Relaxed structures from a DFT study of SiH2I2 adsorbed on fluorinated α-Al2O3(0001), with 15.3 bridging F per nm²

They can include metastable forms and reference structures, such as a clean host or a free molecule. Learned potentials proposed many of the starting structures, and made any amorphous part.

The free adsorbate (2 H, 2 I and 1 Si atoms), relaxed in r2SCAN+rVV10:
5
pbc="F F F"
Si -0.119 0.174 0.022
H -0.17 1.273 -0.961
H -1.001 0.436 1.176
I 2.168 -0.019 0.836
I -0.877 -1.865 -1.072

A slab (42 Al, 42 F, 2 H, 2 I, 42 O and 1 Si atoms), relaxed in r2SCAN+rVV10 with the first 28 atoms held:
131
Lattice="12.5758 0 0 -6.2879 10.891 0 0 0 27" pbc="T T F"
F 10.91 0.639 5
F 1.387 1.123 5.001
F 3.873 1.349 5.001
F 6.419 2.195 5.001
F 9.472 2.679 5
F -0.618 2.905 5
F 1.928 3.751 5
F 4.981 4.235 5
F 7.466 4.461 5
F -2.563 5.307 5
F 0.489 5.791 5
F 2.975 6.017 5
F 5.521 6.863 5
F -4.002 7.347 5
F -1.516 7.573 5
F 1.03 8.419 5.001
F 4.082 8.903 5
F 6.568 9.129 5
F -3.462 9.975 5
F -0.409 10.459 5
F 2.077 10.684 5
Al 5.391 1.038 5.824
Al 0.899 2.593 5.824
Al 8.984 4.149 5.824
Al 4.492 5.705 5.824
Al 0.001 7.261 5.824
Al -4.49 8.817 5.824
Al 3.594 10.373 5.824
Al 2.696 0.519 6.153
Al 10.78 2.075 6.152
Al 6.289 3.631 6.152
Al 1.797 5.186 6.152
Al -2.694 6.742 6.152
Al 5.391 8.298 6.152
Al 0.899 9.854 6.152
O 4.28 0.076 7.066
O 6.778 0.556 7.066
O 9.605 0.924 7.066
O -0.212 1.632 7.066
O 2.287 2.112 7.066
O 5.113 2.48 7.066
O 7.873 3.188 7.065
O 10.371 3.667 7.065
O 0.622 4.035 7.066
O 3.382 4.744 7.065
O 5.88 5.224 7.066
O 8.706 5.591 7.065
O -1.109 6.3 7.065
O 1.389 6.78 7.066
O 4.215 7.148 7.066
O 6.974 7.856 7.066
O -3.103 8.336 7.065
O -0.276 8.704 7.065
O 2.483 9.412 7.066
O 4.982 9.892 7.066
O -4.768 10.259 7.066
Al 0.001 0 7.881
Al 8.085 1.556 7.88
Al 3.594 3.112 7.88
Al -0.898 4.668 7.882
Al 7.187 6.224 7.881
Al 2.696 7.779 7.881
Al -1.795 9.335 7.881
Al 5.39 1.037 8.426
Al 0.899 2.594 8.426
Al 8.984 4.149 8.425
Al 4.493 5.705 8.425
Al 0.002 7.261 8.425
Al -4.491 8.817 8.425
Al 3.594 10.372 8.425
O 8.361 0.112 9.242
O 11.188 0.483 9.242
O 1.112 0.962 9.242
O 3.871 1.668 9.242
O 6.697 2.038 9.242
O 9.196 2.516 9.241
O -0.621 3.224 9.242
O 2.207 3.594 9.24
O 4.706 4.073 9.242
O 7.463 4.78 9.24
O -2.284 5.15 9.239
O 0.215 5.629 9.241
O 2.973 6.336 9.241
O 5.799 6.705 9.242
O 8.299 7.184 9.24
O -1.519 7.893 9.238
O 1.308 8.261 9.242
O 3.808 8.74 9.242
O 6.565 9.449 9.241
O -3.184 9.819 9.241
O -0.684 10.296 9.242
Al 2.696 0.519 10.163
Al 10.78 2.075 10.161
Al 6.289 3.631 10.161
Al 1.799 5.186 10.161
Al -2.692 6.743 10.156
Al 5.391 8.299 10.163
Al 0.898 9.853 10.163
Al 0 0.001 10.477
Al 8.085 1.554 10.473
Al 3.595 3.112 10.476
Al -0.896 4.668 10.48
Al 7.188 6.224 10.477
Al 2.696 7.779 10.477
Al -1.797 9.335 10.477
F 7.057 0.401 11.311
F 9.598 1.244 11.312
F -0.487 1.47 11.311
F 2.566 1.957 11.311
F 5.11 2.799 11.311
F 7.6 3.023 11.31
F -1.934 3.514 11.306
F 0.622 4.349 11.305
F 3.11 4.58 11.31
F 6.163 5.067 11.314
F 8.708 5.897 11.298
F -1.382 6.142 11.303
F 1.668 6.623 11.311
F 4.211 7.466 11.311
F 6.703 7.695 11.308
F -2.829 8.179 11.304
F -0.282 9.021 11.31
F 2.21 9.247 11.311
F 5.26 9.737 11.311
F -4.774 10.579 11.312
F -2.282 10.803 11.312
H 8.772 4.085 13.507
I -0.872 4.766 14.659
Si 9.266 4.8 14.699
I 8.38 7.071 14.663
H 8.822 4.154 15.949

A slab (42 Al, 42 F, 2 H, 2 I, 42 O and 1 Si atoms), relaxed in r2SCAN+rVV10 with the first 28 atoms held:
131
Lattice="12.5758 0 0 -6.2879 10.891 0 0 0 27" pbc="T T F"
F 10.91 0.639 5
F 1.387 1.123 5.001
F 3.873 1.349 5.001
F 6.419 2.195 5.001
F 9.472 2.679 5
F -0.618 2.905 5
F 1.928 3.751 5
F 4.981 4.235 5
F 7.466 4.461 5
F -2.563 5.307 5
F 0.489 5.791 5
F 2.975 6.017 5
F 5.521 6.863 5
F -4.002 7.347 5
F -1.516 7.573 5
F 1.03 8.419 5.001
F 4.082 8.903 5
F 6.568 9.129 5
F -3.462 9.975 5
F -0.409 10.459 5
F 2.077 10.684 5
Al 5.391 1.038 5.824
Al 0.899 2.593 5.824
Al 8.984 4.149 5.824
Al 4.492 5.705 5.824
Al 0.001 7.261 5.824
Al -4.49 8.817 5.824
Al 3.594 10.373 5.824
Al 2.696 0.519 6.152
Al 10.78 2.075 6.151
Al 6.289 3.631 6.152
Al 1.797 5.186 6.152
Al -2.694 6.742 6.152
Al 5.391 8.298 6.151
Al 0.899 9.854 6.152
O 4.279 0.077 7.065
O 6.778 0.557 7.065
O 9.605 0.924 7.065
O -0.211 1.632 7.065
O 2.287 2.112 7.066
O 5.113 2.48 7.065
O 7.873 3.188 7.066
O 10.371 3.668 7.065
O 0.622 4.035 7.065
O 3.381 4.744 7.066
O 5.88 5.224 7.065
O 8.707 5.592 7.065
O -1.11 6.3 7.065
O 1.389 6.779 7.066
O 4.215 7.147 7.065
O 6.975 7.856 7.065
O -3.103 8.335 7.065
O -0.276 8.703 7.065
O 2.483 9.412 7.066
O 4.982 9.891 7.065
O -4.767 10.259 7.065
Al 0.001 0 7.878
Al 8.086 1.556 7.881
Al 3.594 3.112 7.88
Al -0.898 4.668 7.88
Al 7.187 6.224 7.88
Al 2.696 7.78 7.881
Al -1.796 9.336 7.88
Al 5.39 1.038 8.424
Al 0.9 2.593 8.425
Al 8.983 4.149 8.425
Al 4.492 5.705 8.425
Al 0.001 7.26 8.425
Al -4.49 8.816 8.425
Al 3.594 10.372 8.424
O 8.361 0.115 9.237
O 11.19 0.483 9.239
O 1.114 0.961 9.241
O 3.87 1.669 9.241
O 6.697 2.04 9.24
O 9.197 2.517 9.242
O -0.621 3.224 9.241
O 2.206 3.594 9.241
O 4.705 4.073 9.241
O 7.463 4.781 9.24
O -2.286 5.149 9.241
O 0.214 5.628 9.24
O 2.973 6.337 9.242
O 5.799 6.706 9.24
O 8.299 7.185 9.241
O -1.519 7.891 9.241
O 1.308 8.262 9.24
O 3.808 8.74 9.24
O 6.566 9.448 9.24
O -3.184 9.817 9.242
O -0.686 10.296 9.237
Al 2.698 0.518 10.162
Al 10.78 2.074 10.16
Al 6.289 3.631 10.161
Al 1.797 5.186 10.161
Al -2.694 6.742 10.162
Al 5.39 8.297 10.16
Al 0.898 9.856 10.155
Al 0.003 0.001 10.471
Al 8.083 1.557 10.478
Al 3.594 3.112 10.475
Al -0.898 4.666 10.475
Al 7.187 6.224 10.475
Al 2.694 7.781 10.479
Al -1.794 9.334 10.476
F 7.045 0.401 11.297
F 9.601 1.236 11.306
F -0.487 1.465 11.312
F 2.567 1.956 11.31
F 5.109 2.799 11.31
F 7.601 3.029 11.307
F -1.926 3.51 11.31
F 0.617 4.354 11.31
F 3.107 4.58 11.31
F 6.157 5.07 11.309
F 8.701 5.911 11.31
F -1.384 6.134 11.311
F 1.663 6.624 11.306
F 4.21 7.471 11.312
F 6.7 7.692 11.309
F -2.823 8.18 11.311
F -0.277 9.02 11.306
F 2.217 9.263 11.298
F 5.262 9.737 11.307
F -4.772 10.578 11.31
F -2.28 10.803 11.31
H 4.006 10.378 13.488
I 7.902 1.294 14.665
I 1.992 8.154 14.675
Si 3.158 10.298 14.692
H 3.954 10.373 15.933

A slab (42 Al, 42 F, 2 H, 2 I, 42 O and 1 Si atoms), relaxed in r2SCAN+rVV10 with the first 28 atoms held:
131
Lattice="12.5758 0 0 -6.2879 10.891 0 0 0 27" pbc="T T F"
F 10.91 0.639 5
F 1.387 1.123 5.001
F 3.873 1.349 5.001
F 6.419 2.195 5.001
F 9.472 2.679 5
F -0.618 2.905 5
F 1.928 3.751 5
F 4.981 4.235 5
F 7.466 4.461 5
F -2.563 5.307 5
F 0.489 5.791 5
F 2.975 6.017 5
F 5.521 6.863 5
F -4.002 7.347 5
F -1.516 7.573 5
F 1.03 8.419 5.001
F 4.082 8.903 5
F 6.568 9.129 5
F -3.462 9.975 5
F -0.409 10.459 5
F 2.077 10.684 5
Al 5.391 1.038 5.824
Al 0.899 2.593 5.824
Al 8.984 4.149 5.824
Al 4.492 5.705 5.824
Al 0.001 7.261 5.824
Al -4.49 8.817 5.824
Al 3.594 10.373 5.824
Al 2.696 0.519 6.153
Al 10.78 2.075 6.152
Al 6.289 3.631 6.153
Al 1.797 5.186 6.152
Al -2.694 6.742 6.152
Al 5.391 8.298 6.152
Al 0.899 9.854 6.152
O 4.28 0.076 7.066
O 6.779 0.556 7.065
O 9.605 0.924 7.066
O -0.212 1.632 7.065
O 2.287 2.112 7.066
O 5.114 2.48 7.066
O 7.873 3.188 7.066
O 10.371 3.668 7.066
O 0.622 4.036 7.066
O 3.382 4.744 7.066
O 5.88 5.224 7.066
O 8.707 5.591 7.066
O -1.11 6.3 7.066
O 1.389 6.78 7.066
O 4.215 7.148 7.066
O 6.975 7.855 7.066
O -3.103 8.335 7.066
O -0.276 8.703 7.066
O 2.483 9.412 7.066
O 4.982 9.892 7.066
O -4.768 10.259 7.066
Al 0.001 0 7.881
Al 8.085 1.556 7.88
Al 3.594 3.112 7.882
Al -0.898 4.668 7.881
Al 7.187 6.224 7.881
Al 2.696 7.779 7.88
Al -1.796 9.335 7.881
Al 5.39 1.038 8.425
Al 0.899 2.594 8.425
Al 8.984 4.149 8.425
Al 4.492 5.705 8.426
Al 0 7.261 8.425
Al -4.491 8.816 8.425
Al 3.595 10.372 8.426
O 8.362 0.113 9.242
O 11.188 0.482 9.242
O 1.111 0.961 9.238
O 3.87 1.67 9.238
O 6.698 2.038 9.241
O 9.198 2.517 9.242
O -0.621 3.225 9.242
O 2.205 3.595 9.241
O 4.706 4.073 9.243
O 7.464 4.779 9.242
O -2.285 5.15 9.242
O 0.214 5.629 9.242
O 2.972 6.337 9.241
O 5.799 6.705 9.242
O 8.298 7.184 9.241
O -1.519 7.892 9.243
O 1.307 8.262 9.242
O 3.808 8.741 9.242
O 6.565 9.447 9.242
O -3.183 9.817 9.24
O -0.683 10.296 9.241
Al 2.694 0.52 10.156
Al 10.782 2.074 10.163
Al 6.289 3.63 10.161
Al 1.797 5.187 10.162
Al -2.694 6.742 10.162
Al 5.391 8.298 10.164
Al 0.899 9.853 10.161
Al 0.002 -0.001 10.477
Al 8.088 1.557 10.473
Al 3.592 3.113 10.48
Al -0.897 4.668 10.477
Al 7.186 6.222 10.477
Al 2.696 7.78 10.476
Al -1.797 9.336 10.478
F 7.059 0.402 11.31
F 9.6 1.243 11.311
F -0.484 1.468 11.31
F 2.557 1.955 11.301
F 5.11 2.792 11.307
F 7.598 3.022 11.312
F -1.926 3.513 11.311
F 0.618 4.356 11.311
F 3.11 4.586 11.306
F 6.158 5.066 11.311
F 8.701 5.91 11.311
F -1.384 6.136 11.311
F 1.666 6.626 11.31
F 4.21 7.466 11.311
F 6.701 7.691 11.312
F -2.828 8.18 11.307
F -0.282 9.026 11.314
F 2.209 9.248 11.311
F 5.261 9.736 11.312
F -4.769 10.575 11.306
F -2.274 10.816 11.299
H 5.62 0.921 13.485
Si 4.768 0.939 14.688
I 3.449 2.99 14.662
I -2.919 9.832 14.671
H 5.568 0.927 15.928

A slab (42 Al, 42 F, 2 H, 2 I, 42 O and 1 Si atoms), relaxed in r2SCAN+rVV10 with the first 28 atoms held:
131
Lattice="12.5758 0 0 -6.2879 10.891 0 0 0 27" pbc="T T F"
F 10.91 0.639 5
F 1.387 1.123 5.001
F 3.873 1.349 5.001
F 6.419 2.195 5.001
F 9.472 2.679 5
F -0.618 2.905 5
F 1.928 3.751 5
F 4.981 4.235 5
F 7.466 4.461 5
F -2.563 5.307 5
F 0.489 5.791 5
F 2.975 6.017 5
F 5.521 6.863 5
F -4.002 7.347 5
F -1.516 7.573 5
F 1.03 8.419 5.001
F 4.082 8.903 5
F 6.568 9.129 5
F -3.462 9.975 5
F -0.409 10.459 5
F 2.077 10.684 5
Al 5.391 1.038 5.824
Al 0.899 2.593 5.824
Al 8.984 4.149 5.824
Al 4.492 5.705 5.824
Al 0.001 7.261 5.824
Al -4.49 8.817 5.824
Al 3.594 10.373 5.824
Al 2.696 0.519 6.153
Al 10.78 2.075 6.152
Al 6.289 3.631 6.153
Al 1.797 5.186 6.152
Al -2.694 6.742 6.152
Al 5.391 8.298 6.152
Al 0.899 9.854 6.152
O 4.28 0.076 7.066
O 6.779 0.556 7.066
O 9.605 0.924 7.066
O -0.212 1.632 7.066
O 2.287 2.112 7.066
O 5.114 2.48 7.066
O 7.873 3.188 7.066
O 10.371 3.668 7.066
O 0.622 4.036 7.066
O 3.381 4.744 7.065
O 5.88 5.224 7.066
O 8.707 5.592 7.066
O -1.11 6.3 7.066
O 1.389 6.78 7.066
O 4.215 7.147 7.065
O 6.975 7.855 7.066
O -3.103 8.335 7.066
O -0.276 8.703 7.066
O 2.483 9.412 7.065
O 4.982 9.892 7.065
O -4.767 10.259 7.066
Al 0.001 0.001 7.881
Al 8.085 1.556 7.881
Al 3.594 3.112 7.881
Al -0.897 4.668 7.881
Al 7.187 6.223 7.882
Al 2.696 7.78 7.879
Al -1.796 9.335 7.881
Al 5.391 1.037 8.425
Al 0.899 2.594 8.426
Al 8.984 4.149 8.426
Al 4.492 5.704 8.425
Al 0 7.26 8.426
Al -4.49 8.816 8.425
Al 3.594 10.373 8.425
O 8.362 0.112 9.242
O 11.189 0.483 9.242
O 1.113 0.962 9.241
O 3.871 1.668 9.241
O 6.697 2.038 9.242
O 9.197 2.517 9.242
O -0.621 3.224 9.242
O 2.206 3.594 9.242
O 4.705 4.072 9.241
O 7.464 4.78 9.241
O -2.285 5.15 9.242
O 0.214 5.629 9.242
O 2.971 6.335 9.241
O 5.799 6.705 9.24
O 8.299 7.185 9.242
O -1.519 7.892 9.242
O 1.307 8.262 9.242
O 3.806 8.74 9.238
O 6.565 9.448 9.24
O -3.183 9.818 9.24
O -0.683 10.296 9.242
Al 2.697 0.519 10.16
Al 10.781 2.074 10.163
Al 6.289 3.63 10.161
Al 1.797 5.186 10.164
Al -2.695 6.742 10.164
Al 5.39 8.298 10.156
Al 0.899 9.854 10.162
Al 0.002 0 10.478
Al 8.086 1.556 10.476
Al 3.594 3.112 10.476
Al -0.898 4.668 10.477
Al 7.186 6.224 10.479
Al 2.694 7.778 10.473
Al -1.796 9.335 10.476
F 7.058 0.4 11.312
F 9.6 1.241 11.312
F -0.485 1.468 11.312
F 2.566 1.956 11.31
F 5.108 2.798 11.311
F 7.599 3.023 11.311
F -1.926 3.512 11.311
F 0.617 4.354 11.311
F 3.108 4.58 11.311
F 6.157 5.066 11.306
F 8.701 5.911 11.312
F -1.384 6.136 11.311
F 1.668 6.625 11.312
F 4.21 7.467 11.304
F 6.697 7.694 11.308
F -2.825 8.181 11.312
F -0.28 9.022 11.311
F 2.211 9.247 11.311
F 5.251 9.736 11.303
F -4.768 10.575 11.303
F -2.28 10.804 11.31
H 3.796 9.026 13.691
I 4.855 6.103 14.557
I 6.82 9.633 14.624
Si 4.656 8.522 14.779
H 4.081 8.817 16.106
